Relaxed structures: Fm-3m NaF(100) on P-4m2 HgCdTe2(100) [zincblende (110)]

6 cells of NaF(100) on 2 of HgCdTe2(100), with [011] along [001]; the film is strained by +2.0% and −4.4% in the plane and +0.6% along its normal. The learned potential PET-MAD placed the film on the substrate, for up to three pairs of terminations. DFT then relaxed up to 6 Å on each side of the interface, with the rest of the substrate held and the rest of the film rigid, and the same atoms of each slab alone.

The interface (10 Cd, 48 F, 10 Hg, 48 Na and 20 Te atoms), relaxed in r2SCAN+rVV10:
136
Lattice="0 6.5552 0 -9.2178 0 0 0 0 53.76" pbc="T T F"
Te -6.916 4.779 6.817
Te -2.307 4.779 6.817
Hg -4.61 6.106 7.616
Hg -0.001 6.106 7.616
Cd -6.911 3.359 9.258
Cd -2.302 3.359 9.258
Te -9.216 1.704 9.36
Te -4.607 1.704 9.36
Hg -4.609 0 11.64
Hg 0 0 11.64
Te -6.913 4.909 11.64
Te -2.304 4.909 11.64
Te -4.609 1.646 13.944
Te 0 1.646 13.944
Cd -6.913 3.278 13.944
Cd -2.304 3.278 13.944
Hg -4.609 0 16.249
Hg 0 0 16.249
Te -6.913 4.909 16.249
Te -2.304 4.909 16.249
Te -4.609 1.646 18.553
Te 0 1.646 18.553
Cd -6.913 3.278 18.553
Cd -2.304 3.278 18.553
Hg -4.609 0 20.858
Hg 0 0 20.858
Te -6.913 4.909 20.858
Te -2.304 4.909 20.858
Te -4.609 1.646 23.162
Te 0 1.646 23.162
Cd -6.913 3.278 23.162
Cd -2.304 3.278 23.162
Te -6.918 5.056 25.348
Hg -4.474 0.031 25.485
Hg -0.145 0.033 25.485
Te -2.308 4.808 25.571
Cd -6.916 2.907 27.042
Te -9.152 1.503 27.844
Te -4.68 1.504 27.843
Cd -2.307 2.973 27.783
F -2.305 3.517 30.096
Na -3.865 5.166 30.744
Na -0.744 5.167 30.742
Na -6.913 1.835 30.835
F -2.304 0.219 30.869
Na -3.868 1.828 30.851
Na -0.741 1.828 30.851
F -8.465 3.503 30.881
F -5.361 3.503 30.883
Na -6.913 5.133 30.907
F -8.435 0.195 30.972
F -5.391 0.194 30.973
Na -2.305 0.205 33.136
F -3.811 1.88 33.139
F -0.799 1.881 33.139
F -3.816 5.103 33.12
F -0.794 5.103 33.119
Na -8.454 0.211 33.183
Na -5.374 0.211 33.184
F -6.914 1.857 33.183
Na -8.442 3.494 33.155
Na -5.386 3.494 33.156
F -6.914 5.125 33.209
Na -2.305 3.501 33.251
F -2.305 0.213 35.443
F -8.457 0.215 35.467
F -5.371 0.216 35.467
Na -6.914 1.857 35.465
Na -3.842 1.852 35.466
Na -0.768 1.852 35.466
F -8.459 3.492 35.462
F -5.369 3.492 35.463
F -2.305 3.494 35.481
Na -6.914 5.128 35.474
Na -3.845 5.133 35.462
Na -0.765 5.133 35.462
Na -8.45 0.215 37.764
Na -5.377 0.215 37.764
Na -2.305 0.215 37.764
F -6.914 1.854 37.764
F -3.841 1.854 37.764
F -0.768 1.854 37.764
Na -8.45 3.493 37.764
Na -5.377 3.493 37.764
Na -2.305 3.493 37.764
F -6.914 5.131 37.764
F -3.841 5.131 37.764
F -0.768 5.131 37.764
F -8.45 0.215 40.05
F -5.377 0.215 40.05
F -2.305 0.215 40.05
Na -6.914 1.854 40.05
Na -3.841 1.854 40.05
Na -0.768 1.854 40.05
F -8.45 3.493 40.05
F -5.377 3.493 40.05
F -2.305 3.493 40.05
Na -6.914 5.131 40.05
Na -3.841 5.131 40.05
Na -0.768 5.131 40.05
Na -8.45 0.215 42.337
Na -5.377 0.215 42.337
Na -2.305 0.215 42.337
F -6.914 1.854 42.337
F -3.841 1.854 42.337
F -0.768 1.854 42.337
Na -8.45 3.493 42.337
Na -5.377 3.493 42.337
Na -2.305 3.493 42.337
F -6.914 5.131 42.337
F -3.841 5.131 42.337
F -0.768 5.131 42.337
F -8.442 0.218 44.632
F -5.37 0.218 44.632
F -2.297 0.218 44.632
Na -6.907 1.856 44.639
Na -3.835 1.856 44.639
Na -0.762 1.856 44.639
F -8.442 3.496 44.632
F -5.37 3.496 44.632
F -2.297 3.496 44.632
Na -6.907 5.134 44.639
Na -3.835 5.134 44.639
Na -0.762 5.134 44.639
Na -8.449 0.212 46.92
Na -5.377 0.212 46.92
Na -2.304 0.212 46.92
Na -8.449 3.49 46.92
Na -5.377 3.49 46.92
Na -2.304 3.49 46.92
F -6.912 1.851 46.958
F -3.839 1.851 46.958
F -0.767 1.851 46.958
F -6.912 5.129 46.958
F -3.839 5.129 46.958
F -0.767 5.129 46.958

The strained slab of Fm-3m NaF(100) alone (48 F and 48 Na atoms), relaxed in r2SCAN+rVV10:
96
Lattice="0 6.5552 0 -9.2178 0 0 0 0 30.24" pbc="T T F"
F -8.448 0.214 7.08
F -5.374 0.214 7.081
F -2.302 0.214 7.078
Na -6.911 1.852 7.094
Na -3.838 1.853 7.097
Na -0.767 1.854 7.097
F -8.447 3.492 7.079
F -5.374 3.492 7.079
F -2.302 3.492 7.082
Na -6.911 5.131 7.099
Na -3.837 5.129 7.095
Na -0.767 5.129 7.096
Na -8.449 0.216 9.385
Na -5.376 0.216 9.386
Na -2.304 0.216 9.382
F -6.912 1.855 9.387
F -3.839 1.855 9.389
F -0.767 1.855 9.389
Na -8.449 3.493 9.383
Na -5.376 3.493 9.383
Na -2.303 3.494 9.389
F -6.912 5.132 9.389
F -3.839 5.132 9.388
F -0.767 5.132 9.388
F -8.447 0.217 11.686
F -5.375 0.217 11.687
F -2.303 0.217 11.686
Na -6.912 1.856 11.686
Na -3.839 1.855 11.687
Na -0.767 1.855 11.686
F -8.448 3.495 11.686
F -5.375 3.495 11.686
F -2.302 3.495 11.686
Na -6.912 5.133 11.688
Na -3.84 5.134 11.685
Na -0.766 5.134 11.686
Na -8.448 0.218 13.984
Na -5.375 0.218 13.984
Na -2.302 0.218 13.984
F -6.911 1.857 13.984
F -3.839 1.857 13.984
F -0.766 1.857 13.984
Na -8.448 3.496 13.984
Na -5.375 3.496 13.984
Na -2.302 3.496 13.984
F -6.911 5.135 13.984
F -3.839 5.135 13.984
F -0.766 5.135 13.984
F -8.448 0.218 16.27
F -5.375 0.218 16.27
F -2.302 0.218 16.27
Na -6.911 1.857 16.27
Na -3.839 1.857 16.27
Na -0.766 1.857 16.27
F -8.448 3.496 16.27
F -5.375 3.496 16.27
F -2.302 3.496 16.27
Na -6.911 5.135 16.27
Na -3.839 5.135 16.27
Na -0.766 5.135 16.27
Na -8.448 0.218 18.557
Na -5.375 0.218 18.557
Na -2.302 0.218 18.557
F -6.911 1.857 18.557
F -3.839 1.857 18.557
F -0.766 1.857 18.557
Na -8.448 3.496 18.557
Na -5.375 3.496 18.557
Na -2.302 3.496 18.557
F -6.911 5.135 18.557
F -3.839 5.135 18.557
F -0.766 5.135 18.557
F -8.44 0.221 20.852
F -5.367 0.221 20.852
F -2.295 0.221 20.852
Na -6.905 1.86 20.859
Na -3.832 1.86 20.859
Na -0.76 1.86 20.859
F -8.44 3.499 20.852
F -5.367 3.499 20.852
F -2.295 3.499 20.852
Na -6.905 5.137 20.859
Na -3.832 5.137 20.859
Na -0.76 5.137 20.859
Na -8.447 0.215 23.14
Na -5.374 0.215 23.14
Na -2.302 0.215 23.14
Na -8.447 3.493 23.14
Na -5.374 3.493 23.14
Na -2.302 3.493 23.14
F -6.91 1.855 23.178
F -3.837 1.855 23.178
F -0.764 1.855 23.178
F -6.91 5.132 23.178
F -3.837 5.132 23.178
F -0.764 5.132 23.178

The interface (10 Cd, 48 F, 10 Hg, 48 Na and 20 Te atoms), relaxed in r2SCAN+rVV10:
136
Lattice="0 6.5552 0 -9.2178 0 0 0 0 53.76" pbc="T T F"
Te -9.214 1.51 6.693
Te -4.606 1.51 6.693
Cd -6.91 2.846 7.513
Cd -2.301 2.846 7.513
Hg -9.215 0.12 9.116
Hg -4.606 0.12 9.116
Te -6.912 4.975 9.284
Te -2.304 4.975 9.284
Te -4.609 1.646 11.538
Te 0 1.646 11.538
Cd -6.913 3.278 11.538
Cd -2.304 3.278 11.538
Hg -4.609 0 13.843
Hg 0 0 13.843
Te -6.913 4.909 13.843
Te -2.304 4.909 13.843
Te -4.609 1.646 16.147
Te 0 1.646 16.147
Cd -6.913 3.278 16.147
Cd -2.304 3.278 16.147
Hg -4.609 0 18.452
Hg 0 0 18.452
Te -6.913 4.909 18.452
Te -2.304 4.909 18.452
Te -4.609 1.646 20.756
Te 0 1.646 20.756
Cd -6.913 3.278 20.756
Cd -2.304 3.278 20.756
Hg -4.609 0 23.061
Hg 0 0 23.061
Te -6.913 4.909 23.061
Te -2.304 4.909 23.061
Te -4.606 1.709 25.323
Te -0.014 1.708 25.325
Cd -6.92 3.334 25.427
Cd -2.309 3.368 25.454
Hg -9.215 6.123 27.096
Hg -4.623 6.122 27.086
Te -6.918 4.79 27.82
Te -2.311 4.816 27.849
F -8.535 0.121 30.929
F -5.448 0.122 30.934
F -2.383 0.123 30.978
Na -6.992 1.764 30.951
Na -3.915 1.761 31.001
Na -0.851 1.761 30.997
F -8.535 3.393 30.977
F -5.448 3.393 30.982
F -2.383 3.384 31.034
Na -6.991 5.032 31.016
Na -3.915 5.028 30.997
Na -0.85 5.028 30.998
Na -8.528 0.124 33.27
Na -5.456 0.125 33.27
Na -2.382 0.121 33.283
F -6.992 1.757 33.261
F -3.921 1.756 33.289
F -0.844 1.756 33.287
Na -8.529 3.396 33.277
Na -5.454 3.396 33.279
Na -2.382 3.398 33.3
F -6.992 5.041 33.28
F -3.923 5.042 33.284
F -0.842 5.042 33.283
F -8.526 0.125 35.575
F -5.457 0.125 35.575
F -2.382 0.124 35.58
Na -6.992 1.763 35.572
Na -3.919 1.762 35.583
Na -0.845 1.761 35.582
F -8.527 3.402 35.575
F -5.456 3.402 35.576
F -2.382 3.403 35.584
Na -6.991 5.042 35.58
Na -3.921 5.042 35.581
Na -0.844 5.042 35.581
Na -8.527 0.126 37.877
Na -5.455 0.126 37.877
Na -2.382 0.126 37.877
F -6.991 1.765 37.877
F -3.918 1.765 37.877
F -0.846 1.765 37.877
Na -8.527 3.404 37.877
Na -5.455 3.404 37.877
Na -2.382 3.404 37.877
F -6.991 5.042 37.877
F -3.918 5.042 37.877
F -0.846 5.042 37.877
F -8.527 0.126 40.163
F -5.455 0.126 40.163
F -2.382 0.126 40.163
Na -6.991 1.765 40.163
Na -3.918 1.765 40.163
Na -0.846 1.765 40.163
F -8.527 3.404 40.163
F -5.455 3.404 40.163
F -2.382 3.404 40.163
Na -6.991 5.042 40.163
Na -3.918 5.042 40.163
Na -0.846 5.042 40.163
Na -8.527 0.126 42.45
Na -5.455 0.126 42.45
Na -2.382 0.126 42.45
F -6.991 1.765 42.45
F -3.918 1.765 42.45
F -0.846 1.765 42.45
Na -8.527 3.404 42.45
Na -5.455 3.404 42.45
Na -2.382 3.404 42.45
F -6.991 5.042 42.45
F -3.918 5.042 42.45
F -0.846 5.042 42.45
F -8.519 0.129 44.745
F -5.447 0.129 44.745
F -2.374 0.129 44.745
F -8.519 3.407 44.745
F -5.447 3.407 44.745
F -2.374 3.407 44.745
Na -6.984 1.767 44.752
Na -3.912 1.767 44.752
Na -0.839 1.767 44.752
Na -6.984 5.045 44.752
Na -3.912 5.045 44.752
Na -0.839 5.045 44.752
Na -8.526 0.123 47.033
Na -5.454 0.123 47.033
Na -2.381 0.123 47.033
Na -8.526 3.401 47.033
Na -5.454 3.401 47.033
Na -2.381 3.401 47.033
F -6.989 1.762 47.071
F -3.917 1.762 47.071
F -0.844 1.762 47.071
F -6.989 5.04 47.071
F -3.917 5.04 47.071
F -0.844 5.04 47.071
